Relaxed structures: P42/mnm IrO2(110) on Fm-3m Li2Te(110)

3 cells of IrO2(110) on 2 of Li2Te(110), with [1-10] along [001]; the film is strained by +2.6% and −3.2% in the plane and +1.2% along its normal. The learned potential PET-MAD placed the film on the substrate, for up to three pairs of terminations. DFT then relaxed up to 6 Å on each side of the interface, with the rest of the substrate held and the rest of the film rigid, and the same atoms of each slab alone.

The interface (24 Ir, 32 Li, 48 O and 16 Te atoms), relaxed in r2SCAN+rVV10:
120
Lattice="0 6.484 0 -9.1698 0 0 0 0 43.2" pbc="T T F"
Te -6.869 3.242 6.983
Te -2.284 3.242 6.983
Li -9.161 1.809 7.155
Li -4.576 1.809 7.155
Li -9.163 4.674 7.157
Li -4.578 4.674 7.157
Te -9.167 0 9.244
Te -4.582 0 9.244
Li -6.876 1.647 9.261
Li -2.291 1.647 9.261
Li -6.877 4.837 9.256
Li -2.292 4.837 9.256
Li -4.585 1.621 11.551
Li 0 1.621 11.551
Te -6.877 3.242 11.551
Te -2.292 3.242 11.551
Li -4.585 4.863 11.551
Li 0 4.863 11.551
Te -4.585 0 13.843
Te 0 0 13.843
Li -6.877 1.621 13.843
Li -2.292 1.621 13.843
Li -6.877 4.863 13.843
Li -2.292 4.863 13.843
Li -4.585 1.621 16.136
Li 0 1.621 16.136
Te -6.877 3.242 16.136
Te -2.292 3.242 16.136
Li -4.585 4.863 16.136
Li 0 4.863 16.136
Te -4.585 0 18.428
Te 0 0 18.428
Li -6.877 1.621 18.428
Li -2.292 1.621 18.428
Li -6.877 4.863 18.428
Li -2.292 4.863 18.428
Li 0 1.754 20.617
Li 0 4.745 20.627
Li -4.585 1.702 20.675
Te -6.862 3.248 20.674
Te -2.308 3.248 20.674
Li -4.585 4.797 20.682
Te 0 0.016 22.707
Te -4.585 0.018 23.002
Li -6.923 1.844 23.194
Li -2.247 1.844 23.194
Li -6.919 4.675 23.187
Li -2.25 4.675 23.186
O -6.123 3.262 24.199
O -3.045 3.262 24.199
O 0.001 3.262 24.22
Ir 0.001 0.02 25.331
Ir -6.064 0.021 25.409
Ir -3.104 0.021 25.409
O -7.618 1.296 25.352
O -1.55 1.296 25.353
O -7.618 5.23 25.353
O -1.55 5.23 25.353
Ir -7.655 3.263 25.471
Ir -4.584 3.263 25.491
Ir -1.513 3.263 25.471
O -4.584 1.318 25.604
O -4.584 5.207 25.606
O -9.169 3.264 26.727
O -6.125 3.264 26.719
O -3.042 3.264 26.719
O -9.169 0.023 27.387
O -6.148 0.022 27.403
O -3.02 0.022 27.403
Ir -7.651 0.023 28.643
Ir -4.584 0.023 28.636
Ir -1.517 0.023 28.643
O -7.642 1.996 28.655
O -4.584 1.997 28.652
O -1.525 1.996 28.655
Ir -9.169 3.265 28.655
Ir -6.112 3.264 28.652
Ir -3.056 3.264 28.652
O -7.642 4.534 28.657
O -4.584 4.532 28.655
O -1.526 4.534 28.657
O -6.112 0.023 29.895
O -3.056 0.023 29.895
O 0.001 0.023 29.895
O -9.169 3.261 30.599
O -6.112 3.261 30.599
O -3.056 3.261 30.599
Ir -6.112 0.018 31.857
Ir -3.056 0.018 31.857
Ir 0.001 0.018 31.857
O -7.642 1.285 31.858
O -4.585 1.285 31.858
O -1.529 1.285 31.858
Ir -7.641 3.26 31.854
Ir -4.584 3.26 31.854
Ir -1.527 3.26 31.854
O -7.641 5.232 31.863
O -4.585 5.232 31.863
O -1.528 5.232 31.863
O -6.113 3.243 33.086
O -3.056 3.243 33.086
O 0.001 3.243 33.086
O -6.115 0.027 33.806
O -3.059 0.027 33.806
O -0.002 0.027 33.806
Ir -6.114 3.278 34.998
Ir -3.057 3.278 34.998
Ir -0.001 3.278 34.998
Ir -7.643 0.035 35.091
Ir -4.586 0.035 35.091
Ir -1.53 0.035 35.091
O -7.642 2.013 35.129
O -4.586 2.013 35.129
O -1.529 2.013 35.129
O -7.643 4.539 35.138
O -4.586 4.539 35.138
O -1.529 4.539 35.138
O -6.116 0.035 36.272
O -3.059 0.035 36.272
O -0.003 0.035 36.272

The strained slab of P42/mnm IrO2(110) alone (24 Ir and 48 O atoms), relaxed in r2SCAN+rVV10:
72
Lattice="0 6.484 0 -9.1698 0 0 0 0 25.6" pbc="T T F"
O -9.168 3.308 6.77
O -6.111 3.308 6.77
O -3.055 3.308 6.77
O -7.64 5.294 7.945
O -4.583 5.294 7.945
O -1.527 5.294 7.945
O -7.64 1.343 7.966
O -4.583 1.343 7.966
O -1.527 1.343 7.966
Ir -7.64 3.321 7.966
Ir -4.583 3.321 7.966
Ir -1.526 3.321 7.965
Ir -9.168 0.08 8.053
Ir -6.112 0.08 8.053
Ir -3.055 0.08 8.053
O -9.168 3.309 9.239
O -6.111 3.309 9.239
O -3.054 3.309 9.239
O -9.168 6.473 9.959
O -6.111 6.473 9.959
O -3.055 6.473 9.959
Ir -7.64 0.04 11.199
Ir -4.583 0.04 11.199
Ir -1.526 0.04 11.199
O -7.64 2.015 11.173
O -4.583 2.015 11.173
O -1.526 2.015 11.173
Ir -9.168 3.284 11.185
Ir -6.111 3.284 11.185
Ir -3.055 3.284 11.185
O -7.64 4.548 11.203
O -4.583 4.548 11.203
O -1.526 4.548 11.203
O -9.168 0.046 12.448
O -6.111 0.046 12.448
O -3.055 0.046 12.448
O -9.168 3.284 13.152
O -6.111 3.284 13.152
O -3.055 3.284 13.152
Ir -9.168 0.041 14.41
Ir -6.112 0.041 14.41
Ir -3.055 0.041 14.41
O -7.641 1.308 14.411
O -4.584 1.308 14.411
O -1.528 1.308 14.411
Ir -7.64 3.282 14.407
Ir -4.583 3.282 14.407
Ir -1.526 3.282 14.407
O -7.64 5.255 14.416
O -4.584 5.255 14.416
O -1.527 5.255 14.416
O -9.168 3.266 15.639
O -6.112 3.266 15.639
O -3.055 3.266 15.639
O -6.114 0.05 16.359
O -3.058 0.05 16.359
O -0.001 0.05 16.359
Ir -7.642 0.058 17.644
Ir -4.585 0.058 17.644
Ir -1.529 0.058 17.644
Ir -6.113 3.3 17.551
Ir -3.056 3.3 17.551
Ir 0 3.3 17.551
O -7.641 2.036 17.682
O -4.585 2.036 17.682
O -1.528 2.036 17.682
O -7.642 4.561 17.691
O -4.585 4.561 17.691
O -1.528 4.561 17.691
O -6.115 0.058 18.826
O -3.058 0.058 18.826
O -0.002 0.058 18.826
